Relaxed structures from a DFT study of these cases:
- MoOF4 adsorbed on a full inhibitor layer of acetic acid (bound by AcOH → C2H3O2* + ½ H2; 5.6 per nm²) on bare TiN(100)
- the reaction [C2H3O2]* + MoOF4 → F* + [C2H3O2]MoOF3* at a full inhibitor layer of acetic acid (bound by AcOH → C2H3O2* + ½ H2; 5.6 per nm²) on bare TiN(100)
- the reaction MoOF4 → MoOF3* + F* at a full inhibitor layer of acetic acid (bound by AcOH → C2H3O2* + ½ H2; 5.6 per nm²) on bare TiN(100)
- MoOF4 adsorbed on a full inhibitor layer of acetic acid (bound by AcOH → C2H3O2* + ½ H2; 5.6 per nm²), less one molecule per cell, on bare TiN(100)
- the reaction MoOF4 → MoOF3* + F* at a full inhibitor layer of acetic acid (bound by AcOH → C2H3O2* + ½ H2; 5.6 per nm²), less one molecule per cell, on bare TiN(100)

They can include metastable forms and reference structures, such as a clean host or a free molecule. Learned potentials proposed many of the starting structures, and made any amorphous part.

A slab (C20F4H30MoN80O21Ti80, net moment 1 μB), relaxed in r2SCAN+rVV10 with the first 80 atoms held:
236
Lattice="13.3585 0 0 0 13.3585 0 0 0 27.5" pbc="T T F"
N 0 0 6
N 6.679 0 6
Ti 4.676 0.668 6
Ti 11.355 0.668 6
N 2.672 1.336 6
N 9.351 1.336 6
Ti 0.668 2.004 6
Ti 7.347 2.004 6
N 5.343 2.672 6
N 12.023 2.672 6
Ti 3.34 3.34 6
Ti 10.019 3.34 6
N 1.336 4.008 6
N 8.015 4.008 6
Ti 6.011 4.676 6
Ti 12.691 4.676 6
N 4.008 5.343 6
N 10.687 5.343 6
Ti 2.004 6.011 6
Ti 8.683 6.011 6
N 0 6.679 6
N 6.679 6.679 6
Ti 4.676 7.347 6
Ti 11.355 7.347 6
N 2.672 8.015 6
N 9.351 8.015 6
Ti 0.668 8.683 6
Ti 7.347 8.683 6
N 5.343 9.351 6
N 12.023 9.351 6
Ti 3.34 10.019 6
Ti 10.019 10.019 6
N 1.336 10.687 6
N 8.015 10.687 6
Ti 6.011 11.355 6
Ti 12.691 11.355 6
N 4.008 12.023 6
N 10.687 12.023 6
Ti 2.004 12.691 6
Ti 8.683 12.691 6
Ti 0 0 8.112
Ti 6.679 0 8.112
N 4.676 0.668 8.112
N 11.355 0.668 8.112
Ti 2.672 1.336 8.112
Ti 9.351 1.336 8.112
N 0.668 2.004 8.112
N 7.347 2.004 8.112
Ti 5.343 2.672 8.112
Ti 12.023 2.672 8.112
N 3.34 3.34 8.112
N 10.019 3.34 8.112
Ti 1.336 4.008 8.112
Ti 8.015 4.008 8.112
N 6.011 4.676 8.112
N 12.691 4.676 8.112
Ti 4.008 5.343 8.112
Ti 10.687 5.343 8.112
N 2.004 6.011 8.112
N 8.683 6.011 8.112
Ti 0 6.679 8.112
Ti 6.679 6.679 8.112
N 4.676 7.347 8.112
N 11.355 7.347 8.112
Ti 2.672 8.015 8.112
Ti 9.351 8.015 8.112
N 0.668 8.683 8.112
N 7.347 8.683 8.112
Ti 5.343 9.351 8.112
Ti 12.023 9.351 8.112
N 3.34 10.019 8.112
N 10.019 10.019 8.112
Ti 1.336 10.687 8.112
Ti 8.015 10.687 8.112
N 6.011 11.355 8.112
N 12.691 11.355 8.112
Ti 4.008 12.023 8.112
Ti 10.687 12.023 8.112
N 2.004 12.691 8.112
N 8.683 12.691 8.112
Ti 4.672 0.671 10.225
Ti 11.354 0.661 10.23
Ti 0.662 2.001 10.23
Ti 7.356 1.994 10.218
N 5.347 2.67 10.247
Ti 3.338 3.343 10.219
Ti 10.021 3.34 10.227
N 8.015 4.003 10.25
Ti 6.011 4.676 10.205
Ti 12.69 4.674 10.234
N 4.006 5.348 10.249
Ti 1.997 6.01 10.221
Ti 8.681 6.007 10.221
N 6.675 6.68 10.25
Ti 11.361 7.343 10.224
Ti 4.669 7.358 10.216
Ti 0.669 8.695 10.219
Ti 7.349 8.679 10.221
Ti 3.332 10.031 10.224
Ti 10.013 10.015 10.223
Ti 6.011 11.355 10.219
Ti 12.705 11.359 10.226
Ti 2.006 12.687 10.225
Ti 8.684 12.687 10.233
N 0.004 0.001 10.265
N 2.669 1.338 10.262
N 9.356 1.332 10.261
N 12.021 2.671 10.261
N 1.333 4.006 10.258
N 10.687 5.343 10.258
N 0.001 6.68 10.264
N 2.669 8.019 10.255
N 9.352 8.009 10.255
N 5.34 9.354 10.257
N 12.019 9.353 10.255
N 1.34 10.691 10.259
N 8.014 10.685 10.257
N 4.008 12.027 10.264
N 10.689 12.017 10.263
N 6.68 13.356 10.254
N 6.01 4.676 12.233
N 6.013 11.356 12.243
N 11.36 0.641 12.288
N 4.667 0.707 12.28
N 0.647 2.002 12.291
N 7.364 1.976 12.282
N 3.37 3.359 12.286
N 10.001 3.365 12.286
N 2.014 5.989 12.283
N 8.649 5.993 12.294
N 4.656 7.379 12.279
N 11.377 7.358 12.29
N 7.354 8.647 12.285
N 0.653 8.7 12.251
N 3.346 10.028 12.337
N 9.989 9.997 12.281
N 12.708 11.359 12.268
N 2.022 12.692 12.318
Ti 9.358 1.321 12.384
Ti 2.679 1.369 12.382
Ti 5.356 2.678 12.352
Ti 12.014 2.669 12.375
Ti 1.331 4.008 12.378
Ti 8.008 4.003 12.356
N 12.692 4.681 12.362
Ti 4.011 5.341 12.355
Ti 10.683 5.351 12.373
Ti 0.006 6.676 12.393
Ti 6.666 6.669 12.361
Ti 2.673 8.02 12.366
Ti 9.339 7.991 12.369
Ti 5.347 9.355 12.374
Ti 12.019 9.355 12.364
Ti 8.013 10.672 12.376
Ti 4.008 12.038 12.392
Ti 10.681 12.015 12.38
N 8.685 12.682 12.37
Ti 0.014 13.352 12.404
Ti 6.691 13.355 12.369
Ti 1.339 10.681 12.531
F 1.2 10.518 14.298
O 0.039 0.02 14.385
O 9.66 1.559 14.388
O 2.579 1.734 14.382
O 11.655 2.59 14.379
O 5.671 2.839 14.367
O 1.54 3.723 14.373
O 7.682 3.839 14.369
O 4.299 5.558 14.359
O 10.508 5.667 14.381
O 6.302 6.568 14.375
O 0.311 6.933 14.373
O 9.496 7.673 14.386
O 2.346 7.871 14.35
O 5.681 9.495 14.363
O 11.798 9.636 14.365
O 7.698 10.475 14.376
O 10.823 11.656 14.378
O 4.338 12.302 14.359
O 6.356 13.272 14.367
C 10.588 2.217 14.947
C 5.227 6.2 14.935
C 1.297 7.495 14.946
C 5.293 12.892 14.943
C 2.125 2.767 14.962
C 6.685 3.319 14.95
C 10.034 6.684 14.966
C 6.698 9.959 14.958
C 11.234 10.605 14.953
C 0.372 13.105 15.567
O 1.482 12.559 15.837
H 11.751 0.083 16.255
H 9.653 3.454 16.338
H 4.577 7.595 16.344
C 10.372 2.63 16.37
C 2.327 2.88 16.439
C 6.723 3.254 16.448
C 5.012 6.59 16.364
C 1.185 7.748 16.414
F 3.191 10.533 16.423
C 11.025 10.48 16.431
C 5.144 13.159 16.406
H 4.272 0.444 16.549
C 10.159 6.736 16.458
C 6.724 9.872 16.452
C 12.765 0.138 16.646
H 3.347 3.246 16.591
H 0.402 8.497 16.558
H 10.402 9.602 16.607
H 7.349 2.402 16.725
H 11.114 7.217 16.686
H 7.175 8.91 16.713
H 6.028 0.285 16.81
H 11.295 2.981 16.823
H 2.116 8.138 16.816
H 10.535 11.362 16.832
H 12.979 1.176 16.914
H 9.929 1.82 16.947
H 2.245 1.911 16.931
H 5.729 3.102 16.862
H 1.636 3.604 16.866
H 7.185 4.152 16.856
H 10.18 5.734 16.88
H 4.306 5.92 16.851
H 5.954 6.638 16.905
H 0.876 6.837 16.927
H 9.359 7.331 16.896
H 5.713 9.901 16.856
H 11.982 10.318 16.932
H 7.344 10.663 16.87
H 4.962 12.224 16.938
H 12.873 12.888 17.54
Mo 2.164 11.648 17.559
O 0.823 10.821 18.109
F 2.207 0.087 18.208
F 3.565 11.336 18.8

A slab (C20F4H30MoN80O21Ti80), relaxed in r2SCAN+rVV10 with the first 80 atoms held:
236
Lattice="13.3585 0 0 0 13.3585 0 0 0 27.5" pbc="T T F"
N 0 0 6
N 6.679 0 6
Ti 4.676 0.668 6
Ti 11.355 0.668 6
N 2.672 1.336 6
N 9.351 1.336 6
Ti 0.668 2.004 6
Ti 7.347 2.004 6
N 5.343 2.672 6
N 12.023 2.672 6
Ti 3.34 3.34 6
Ti 10.019 3.34 6
N 1.336 4.008 6
N 8.015 4.008 6
Ti 6.011 4.676 6
Ti 12.691 4.676 6
N 4.008 5.343 6
N 10.687 5.343 6
Ti 2.004 6.011 6
Ti 8.683 6.011 6
N 0 6.679 6
N 6.679 6.679 6
Ti 4.676 7.347 6
Ti 11.355 7.347 6
N 2.672 8.015 6
N 9.351 8.015 6
Ti 0.668 8.683 6
Ti 7.347 8.683 6
N 5.343 9.351 6
N 12.023 9.351 6
Ti 3.34 10.019 6
Ti 10.019 10.019 6
N 1.336 10.687 6
N 8.015 10.687 6
Ti 6.011 11.355 6
Ti 12.691 11.355 6
N 4.008 12.023 6
N 10.687 12.023 6
Ti 2.004 12.691 6
Ti 8.683 12.691 6
Ti 0 0 8.112
Ti 6.679 0 8.112
N 4.676 0.668 8.112
N 11.355 0.668 8.112
Ti 2.672 1.336 8.112
Ti 9.351 1.336 8.112
N 0.668 2.004 8.112
N 7.347 2.004 8.112
Ti 5.343 2.672 8.112
Ti 12.023 2.672 8.112
N 3.34 3.34 8.112
N 10.019 3.34 8.112
Ti 1.336 4.008 8.112
Ti 8.015 4.008 8.112
N 6.011 4.676 8.112
N 12.691 4.676 8.112
Ti 4.008 5.343 8.112
Ti 10.687 5.343 8.112
N 2.004 6.011 8.112
N 8.683 6.011 8.112
Ti 0 6.679 8.112
Ti 6.679 6.679 8.112
N 4.676 7.347 8.112
N 11.355 7.347 8.112
Ti 2.672 8.015 8.112
Ti 9.351 8.015 8.112
N 0.668 8.683 8.112
N 7.347 8.683 8.112
Ti 5.343 9.351 8.112
Ti 12.023 9.351 8.112
N 3.34 10.019 8.112
N 10.019 10.019 8.112
Ti 1.336 10.687 8.112
Ti 8.015 10.687 8.112
N 6.011 11.355 8.112
N 12.691 11.355 8.112
Ti 4.008 12.023 8.112
Ti 10.687 12.023 8.112
N 2.004 12.691 8.112
N 8.683 12.691 8.112
Ti 4.67 0.671 10.223
Ti 11.358 0.66 10.235
Ti 0.662 2.003 10.232
Ti 7.355 1.994 10.217
N 5.345 2.67 10.246
Ti 3.336 3.343 10.221
Ti 10.019 3.342 10.227
Ti 6.01 4.676 10.205
Ti 12.689 4.674 10.237
N 4.005 5.347 10.249
Ti 1.997 6.009 10.222
Ti 8.681 6.007 10.222
N 6.675 6.68 10.249
Ti 11.362 7.345 10.225
Ti 4.669 7.358 10.217
Ti 0.669 8.696 10.221
Ti 7.351 8.678 10.22
Ti 3.334 10.03 10.223
Ti 10.016 10.016 10.224
Ti 6.011 11.354 10.219
Ti 12.706 11.357 10.226
Ti 2.002 12.69 10.232
Ti 8.686 12.686 10.23
N 0.003 0.001 10.27
N 2.667 1.338 10.263
N 9.356 1.332 10.259
N 12.019 2.671 10.261
N 1.332 4.006 10.26
N 8.014 4.003 10.25
N 10.687 5.345 10.259
N 0.001 6.681 10.264
N 2.668 8.018 10.256
N 9.353 8.009 10.255
N 5.342 9.354 10.257
N 12.021 9.353 10.258
N 1.342 10.692 10.259
N 8.015 10.685 10.256
N 4.008 12.027 10.263
N 10.69 12.018 10.264
N 6.68 13.356 10.252
N 6.008 4.676 12.233
N 6.014 11.354 12.244
N 11.356 0.643 12.298
N 4.665 0.704 12.28
N 0.643 2.005 12.292
N 7.36 1.976 12.28
Ti 5.351 2.675 12.347
N 3.368 3.357 12.286
N 9.995 3.368 12.279
N 2.015 5.987 12.282
N 8.649 5.994 12.294
N 4.657 7.378 12.28
N 11.378 7.359 12.292
N 7.355 8.647 12.282
N 0.655 8.703 12.26
N 3.356 10.024 12.326
N 9.99 9.998 12.281
N 12.717 11.357 12.268
N 2.023 12.696 12.331
Ti 9.356 1.318 12.377
Ti 2.673 1.364 12.38
Ti 12.01 2.673 12.37
Ti 1.331 4.007 12.379
Ti 8.004 4.003 12.355
N 12.691 4.681 12.362
Ti 4.013 5.342 12.352
Ti 10.679 5.353 12.373
Ti 0.003 6.675 12.39
Ti 6.668 6.67 12.357
Ti 2.673 8.019 12.367
Ti 9.34 7.994 12.366
Ti 5.347 9.355 12.371
Ti 12.028 9.356 12.371
Ti 8.014 10.674 12.368
Ti 4.014 12.043 12.388
Ti 10.679 12.018 12.382
N 8.686 12.682 12.363
Ti 0.005 13.35 12.41
Ti 6.691 13.357 12.363
Ti 1.348 10.684 12.524
F 1.354 10.532 14.293
O 0.021 0.021 14.409
O 9.629 1.575 14.383
O 2.593 1.727 14.391
O 11.608 2.632 14.372
O 5.66 2.824 14.361
O 1.572 3.726 14.382
O 7.668 3.83 14.375
O 4.309 5.547 14.364
O 10.508 5.679 14.384
O 6.311 6.563 14.374
O 0.322 6.895 14.373
O 9.492 7.683 14.382
O 2.357 7.836 14.355
O 5.693 9.483 14.369
O 11.807 9.652 14.367
O 7.712 10.461 14.373
O 10.831 11.671 14.368
O 4.35 12.273 14.377
O 6.369 13.248 14.352
C 10.535 2.266 14.934
C 6.678 3.29 14.949
C 5.247 6.175 14.94
C 2.208 2.793 14.957
C 10.039 6.7 14.965
C 1.337 7.389 14.955
C 6.727 9.919 14.954
C 11.233 10.619 14.951
C 5.337 12.821 14.952
C 0.219 13.264 15.639
H 13.107 1.946 16.05
O 0.716 12.2 16.136
H 9.555 3.552 16.24
C 10.28 2.739 16.332
C 2.573 2.994 16.394
C 6.724 3.17 16.444
H 3.517 3.547 16.386
C 5.059 6.52 16.385
C 1.337 7.41 16.449
H 4.565 7.497 16.408
C 6.802 9.759 16.442
C 10.961 10.488 16.413
C 5.283 12.989 16.435
C 10.177 6.776 16.455
H 10.087 9.838 16.512
C 13.151 0.993 16.572
H 7.294 8.801 16.636
H 4.589 0.445 16.655
H 7.299 2.272 16.679
H 11.038 7.414 16.669
H 11.184 3.121 16.796
H 1.662 6.425 16.795
H 0.331 7.588 16.826
H 2.025 8.166 16.82
H 10.725 11.456 16.85
H 6.267 13.226 16.83
H 12.143 0.751 16.922
H 2.719 2.044 16.904
H 9.827 1.95 16.932
H 5.725 3.052 16.857
H 1.828 3.606 16.898
H 7.234 4.025 16.886
H 4.408 5.801 16.88
H 10.357 5.794 16.883
H 6.014 6.605 16.898
H 9.299 7.244 16.899
H 5.806 9.733 16.878
H 11.805 10.03 16.924
O 2.997 10.499 16.878
H 7.409 10.549 16.881
H 4.872 12.096 16.901
H 0.454 1.034 17.434
Mo 1.835 11.446 17.6
F 2.465 13.244 17.739
F 0.341 10.349 18.003
F 2.196 11.384 19.442

A slab (C20F4H30MoN80O21Ti80), relaxed in r2SCAN+rVV10 with the first 80 atoms held:
236
Lattice="13.3585 0 0 0 13.3585 0 0 0 27.5" pbc="T T F"
N 0 0 6
N 6.679 0 6
Ti 4.676 0.668 6
Ti 11.355 0.668 6
N 2.672 1.336 6
N 9.351 1.336 6
Ti 0.668 2.004 6
Ti 7.347 2.004 6
N 5.343 2.672 6
N 12.023 2.672 6
Ti 3.34 3.34 6
Ti 10.019 3.34 6
N 1.336 4.008 6
N 8.015 4.008 6
Ti 6.011 4.676 6
Ti 12.691 4.676 6
N 4.008 5.343 6
N 10.687 5.343 6
Ti 2.004 6.011 6
Ti 8.683 6.011 6
N 0 6.679 6
N 6.679 6.679 6
Ti 4.676 7.347 6
Ti 11.355 7.347 6
N 2.672 8.015 6
N 9.351 8.015 6
Ti 0.668 8.683 6
Ti 7.347 8.683 6
N 5.343 9.351 6
N 12.023 9.351 6
Ti 3.34 10.019 6
Ti 10.019 10.019 6
N 1.336 10.687 6
N 8.015 10.687 6
Ti 6.011 11.355 6
Ti 12.691 11.355 6
N 4.008 12.023 6
N 10.687 12.023 6
Ti 2.004 12.691 6
Ti 8.683 12.691 6
Ti 0 0 8.112
Ti 6.679 0 8.112
N 4.676 0.668 8.112
N 11.355 0.668 8.112
Ti 2.672 1.336 8.112
Ti 9.351 1.336 8.112
N 0.668 2.004 8.112
N 7.347 2.004 8.112
Ti 5.343 2.672 8.112
Ti 12.023 2.672 8.112
N 3.34 3.34 8.112
N 10.019 3.34 8.112
Ti 1.336 4.008 8.112
Ti 8.015 4.008 8.112
N 6.011 4.676 8.112
N 12.691 4.676 8.112
Ti 4.008 5.343 8.112
Ti 10.687 5.343 8.112
N 2.004 6.011 8.112
N 8.683 6.011 8.112
Ti 0 6.679 8.112
Ti 6.679 6.679 8.112
N 4.676 7.347 8.112
N 11.355 7.347 8.112
Ti 2.672 8.015 8.112
Ti 9.351 8.015 8.112
N 0.668 8.683 8.112
N 7.347 8.683 8.112
Ti 5.343 9.351 8.112
Ti 12.023 9.351 8.112
N 3.34 10.019 8.112
N 10.019 10.019 8.112
Ti 1.336 10.687 8.112
Ti 8.015 10.687 8.112
N 6.011 11.355 8.112
N 12.691 11.355 8.112
Ti 4.008 12.023 8.112
Ti 10.687 12.023 8.112
N 2.004 12.691 8.112
N 8.683 12.691 8.112
Ti 4.671 0.671 10.223
Ti 11.354 0.661 10.228
Ti 0.662 2.001 10.231
Ti 7.356 1.995 10.216
N 5.346 2.67 10.247
Ti 3.337 3.344 10.219
Ti 10.021 3.341 10.226
N 8.015 4.003 10.25
Ti 6.01 4.676 10.204
Ti 12.691 4.674 10.234
N 4.005 5.348 10.25
Ti 1.997 6.01 10.223
Ti 8.681 6.007 10.22
N 6.674 6.68 10.25
Ti 11.362 7.344 10.224
Ti 4.667 7.358 10.218
Ti 0.67 8.697 10.222
Ti 7.349 8.679 10.22
Ti 3.332 10.03 10.227
Ti 10.015 10.014 10.222
Ti 6.009 11.354 10.218
Ti 12.706 11.358 10.228
Ti 2.007 12.686 10.224
Ti 8.685 12.687 10.23
N 0.004 0.001 10.264
N 2.669 1.338 10.261
N 9.356 1.332 10.261
N 12.021 2.671 10.261
N 1.333 4.006 10.259
N 10.688 5.344 10.258
N 0.002 6.681 10.264
N 2.668 8.019 10.259
N 9.352 8.008 10.255
N 5.34 9.354 10.257
N 12.021 9.353 10.258
N 1.341 10.691 10.262
N 8.014 10.685 10.255
N 4.008 12.026 10.266
N 10.689 12.017 10.263
N 6.68 13.356 10.251
N 6.009 4.676 12.232
N 6.013 11.355 12.242
N 11.357 0.641 12.284
N 4.667 0.705 12.28
N 0.647 2.004 12.291
N 7.364 1.977 12.278
Ti 5.353 2.677 12.35
N 3.37 3.358 12.286
N 10 3.365 12.283
N 2.015 5.988 12.284
N 8.649 5.993 12.291
N 4.656 7.378 12.281
N 11.377 7.357 12.289
N 7.354 8.648 12.284
N 0.654 8.706 12.263
N 3.349 10.028 12.339
N 9.989 9.995 12.276
N 12.709 11.355 12.27
N 2.022 12.696 12.317
Ti 9.358 1.322 12.382
Ti 2.677 1.363 12.379
Ti 12.015 2.671 12.372
Ti 1.335 4.005 12.382
Ti 8.006 4.002 12.355
N 12.692 4.68 12.359
Ti 4.012 5.343 12.356
Ti 10.68 5.35 12.372
Ti 0.003 6.673 12.39
Ti 6.668 6.67 12.359
Ti 2.668 8.021 12.374
Ti 9.34 7.992 12.367
Ti 5.347 9.353 12.372
Ti 12.026 9.357 12.372
Ti 8.011 10.672 12.369
Ti 4.015 12.04 12.394
Ti 10.681 12.016 12.379
N 8.686 12.682 12.363
Ti 0.009 13.355 12.396
Ti 6.693 13.357 12.363
Ti 1.342 10.688 12.534
F 1.274 10.58 14.316
O 6.373 13.264 14.35
O 13.355 0.012 14.376
O 9.655 1.571 14.388
O 2.567 1.711 14.378
O 11.65 2.601 14.38
O 5.667 2.832 14.362
O 1.535 3.704 14.382
O 7.675 3.837 14.371
O 4.306 5.554 14.362
O 10.506 5.667 14.381
O 6.31 6.565 14.375
O 0.311 6.9 14.368
O 9.487 7.669 14.385
O 2.34 7.855 14.364
O 5.685 9.489 14.368
O 11.773 9.628 14.371
O 7.705 10.466 14.374
O 10.791 11.643 14.371
O 4.355 12.29 14.378
C 10.574 2.246 14.941
C 6.677 3.314 14.949
C 5.24 6.186 14.938
C 11.136 10.563 14.941
C 5.325 12.873 14.947
C 2.092 2.728 14.966
C 10.028 6.681 14.966
C 1.304 7.433 14.956
C 6.712 9.936 14.956
C 0.225 13.123 15.582
O 1.344 12.653 15.967
H 11.551 0.036 16.138
C 10.334 2.704 16.348
H 9.609 3.518 16.278
H 9.861 9.656 16.311
C 6.708 3.244 16.447
C 5.042 6.551 16.377
C 1.209 7.601 16.435
H 4.61 7.557 16.381
C 6.767 9.808 16.448
C 10.704 10.35 16.356
C 5.23 13.125 16.416
C 2.23 2.796 16.456
C 10.151 6.737 16.458
C 12.536 0.116 16.592
H 4.399 0.452 16.594
H 0.596 8.489 16.619
H 7.323 2.385 16.725
H 3.173 3.31 16.666
H 11.051 7.315 16.689
H 7.233 8.843 16.671
H 6.156 0.19 16.793
H 11.248 3.08 16.801
H 10.369 11.281 16.806
H 12.701 1.154 16.895
H 2.277 1.802 16.898
H 9.893 1.908 16.946
H 5.71 3.1 16.852
H 1.425 3.39 16.885
H 7.176 4.137 16.861
H 10.269 5.74 16.876
H 4.342 5.873 16.861
H 5.991 6.587 16.908
H 0.711 6.742 16.882
H 9.299 7.25 16.899
H 2.187 7.771 16.877
H 5.764 9.813 16.869
H 11.504 9.902 16.938
O 3.208 10.572 16.875
H 7.384 10.593 16.878
H 4.988 12.2 16.936
F 0.28 10.654 17.227
Mo 1.967 11.502 17.479
H 12.6 12.84 17.474
F 2.624 13.13 18.205
F 1.769 10.956 19.267

A slab (C20H30N80O20Ti80), relaxed in r2SCAN+rVV10 with the first 80 atoms held:
230
Lattice="13.3585 0 0 0 13.3585 0 0 0 25" pbc="T T F"
N 0 0 6
N 6.679 0 6
Ti 4.676 0.668 6
Ti 11.355 0.668 6
N 2.672 1.336 6
N 9.351 1.336 6
Ti 0.668 2.004 6
Ti 7.347 2.004 6
N 5.343 2.672 6
N 12.023 2.672 6
Ti 3.34 3.34 6
Ti 10.019 3.34 6
N 1.336 4.008 6
N 8.015 4.008 6
Ti 6.011 4.676 6
Ti 12.691 4.676 6
N 4.008 5.343 6
N 10.687 5.343 6
Ti 2.004 6.011 6
Ti 8.683 6.011 6
N 0 6.679 6
N 6.679 6.679 6
Ti 4.676 7.347 6
Ti 11.355 7.347 6
N 2.672 8.015 6
N 9.351 8.015 6
Ti 0.668 8.683 6
Ti 7.347 8.683 6
N 5.343 9.351 6
N 12.023 9.351 6
Ti 3.34 10.019 6
Ti 10.019 10.019 6
N 1.336 10.687 6
N 8.015 10.687 6
Ti 6.011 11.355 6
Ti 12.691 11.355 6
N 4.008 12.023 6
N 10.687 12.023 6
Ti 2.004 12.691 6
Ti 8.683 12.691 6
Ti 0 0 8.112
Ti 6.679 0 8.112
N 4.676 0.668 8.112
N 11.355 0.668 8.112
Ti 2.672 1.336 8.112
Ti 9.351 1.336 8.112
N 0.668 2.004 8.112
N 7.347 2.004 8.112
Ti 5.343 2.672 8.112
Ti 12.023 2.672 8.112
N 3.34 3.34 8.112
N 10.019 3.34 8.112
Ti 1.336 4.008 8.112
Ti 8.015 4.008 8.112
N 6.011 4.676 8.112
N 12.691 4.676 8.112
Ti 4.008 5.343 8.112
Ti 10.687 5.343 8.112
N 2.004 6.011 8.112
N 8.683 6.011 8.112
Ti 0 6.679 8.112
Ti 6.679 6.679 8.112
N 4.676 7.347 8.112
N 11.355 7.347 8.112
Ti 2.672 8.015 8.112
Ti 9.351 8.015 8.112
N 0.668 8.683 8.112
N 7.347 8.683 8.112
Ti 5.343 9.351 8.112
Ti 12.023 9.351 8.112
N 3.34 10.019 8.112
N 10.019 10.019 8.112
Ti 1.336 10.687 8.112
Ti 8.015 10.687 8.112
N 6.011 11.355 8.112
N 12.691 11.355 8.112
Ti 4.008 12.023 8.112
Ti 10.687 12.023 8.112
N 2.004 12.691 8.112
N 8.683 12.691 8.112
Ti 4.677 0.673 10.224
Ti 11.354 0.663 10.228
Ti 0.661 2.008 10.226
Ti 7.358 1.994 10.222
Ti 3.34 3.346 10.223
Ti 10.024 3.339 10.229
Ti 6.011 4.676 10.208
Ti 12.691 4.675 10.243
Ti 2 6.012 10.229
Ti 8.683 6.005 10.223
Ti 11.362 7.343 10.226
Ti 4.665 7.357 10.223
Ti 0.668 8.689 10.229
Ti 7.345 8.677 10.224
Ti 3.34 10.025 10.235
Ti 10.012 10.01 10.221
Ti 6.011 11.355 10.218
Ti 12.691 11.355 10.218
Ti 2.011 12.7 10.221
Ti 8.683 12.685 10.234
N 0.002 0.001 10.254
N 2.672 1.344 10.254
N 9.356 1.331 10.26
N 5.348 2.672 10.25
N 12.021 2.671 10.262
N 1.334 4.008 10.261
N 8.016 4.002 10.251
N 4.006 5.349 10.251
N 10.689 5.343 10.26
N 0.002 6.68 10.262
N 6.675 6.679 10.25
N 2.667 8.02 10.26
N 9.351 8.007 10.255
N 5.342 9.353 10.256
N 12.021 9.35 10.254
N 1.339 10.693 10.256
N 8.014 10.683 10.254
N 4.01 12.026 10.254
N 10.684 12.017 10.255
N 6.681 13.356 10.256
N 6.011 4.675 12.238
N 6.011 11.355 12.247
N 12.69 11.355 12.248
N 11.367 0.633 12.297
N 4.669 0.705 12.286
N 0.646 1.992 12.295
N 7.364 1.973 12.287
N 3.371 3.359 12.293
N 10.006 3.36 12.295
N 2.016 5.992 12.295
N 8.652 5.992 12.296
N 4.658 7.378 12.288
N 11.377 7.359 12.292
N 7.355 8.646 12.289
N 0.655 8.719 12.297
N 9.99 9.994 12.284
N 2.034 12.716 12.286
Ti 9.359 1.318 12.376
Ti 2.678 1.359 12.364
Ti 5.357 2.68 12.354
Ti 12.015 2.669 12.38
Ti 1.334 4.002 12.377
Ti 8.013 4.003 12.353
N 12.691 4.675 12.373
Ti 4.01 5.348 12.354
Ti 10.686 5.349 12.376
Ti 0.01 6.68 12.379
Ti 6.668 6.67 12.355
Ti 2.663 8.033 12.376
Ti 9.341 7.991 12.364
Ti 5.34 9.357 12.367
Ti 12.021 9.359 12.361
N 3.342 10.031 12.366
Ti 1.342 10.705 12.367
Ti 8.011 10.671 12.363
Ti 4.013 12.039 12.365
Ti 10.681 12.006 12.365
N 8.681 12.679 12.365
Ti 0.001 13.352 12.361
Ti 6.685 13.352 12.367
O 9.684 1.48 14.391
O 2.567 1.689 14.394
O 11.697 2.483 14.389
O 5.695 2.815 14.387
O 1.546 3.693 14.387
O 7.71 3.814 14.37
O 4.313 5.539 14.374
O 10.513 5.675 14.388
O 6.325 6.543 14.381
O 0.312 6.886 14.388
O 9.494 7.681 14.393
O 2.327 7.885 14.395
O 5.693 9.489 14.388
O 11.823 9.653 14.385
O 7.722 10.457 14.379
O 1.213 11.051 14.386
O 10.806 11.657 14.382
O 4.3 12.265 14.382
O 0.2 13.058 14.378
O 6.329 13.232 14.385
C 5.275 6.124 14.948
C 10.694 1.977 14.968
C 2.115 2.725 14.964
C 6.742 3.246 14.951
C 10.033 6.69 14.967
C 1.295 7.432 14.967
C 6.738 9.913 14.957
C 11.233 10.617 14.955
C 0.787 12.096 14.954
C 5.275 12.829 14.955
C 2.316 2.838 16.447
C 6.871 3.037 16.432
C 5.144 6.377 16.422
C 6.835 9.732 16.445
C 10.992 10.495 16.432
C 1.031 12.229 16.429
C 5.155 13.067 16.433
C 10.684 1.996 16.47
C 10.155 6.741 16.463
H 4.755 7.393 16.53
C 1.198 7.588 16.457
H 1.977 12.767 16.539
H 4.657 0.674 16.557
H 7.376 2.077 16.573
H 3.315 3.258 16.6
H 0.572 8.464 16.646
H 7.27 8.744 16.619
H 10.086 9.894 16.554
H 11.096 7.249 16.692
H 10.157 2.901 16.785
H 10.143 1.134 16.854
H 2.28 1.858 16.92
H 11.7 2.034 16.858
H 5.895 2.986 16.91
H 1.584 3.513 16.884
H 7.487 3.817 16.876
H 4.438 5.685 16.876
H 10.199 5.736 16.877
H 6.116 6.331 16.912
H 0.707 6.72 16.895
H 9.339 7.314 16.899
H 2.177 7.755 16.899
H 5.847 9.754 16.902
H 11.813 9.971 16.917
H 7.489 10.483 16.882
H 1.139 11.252 16.895
H 10.826 11.473 16.881
H 4.54 12.298 16.896
H 0.244 12.814 16.901
H 6.136 13.122 16.899
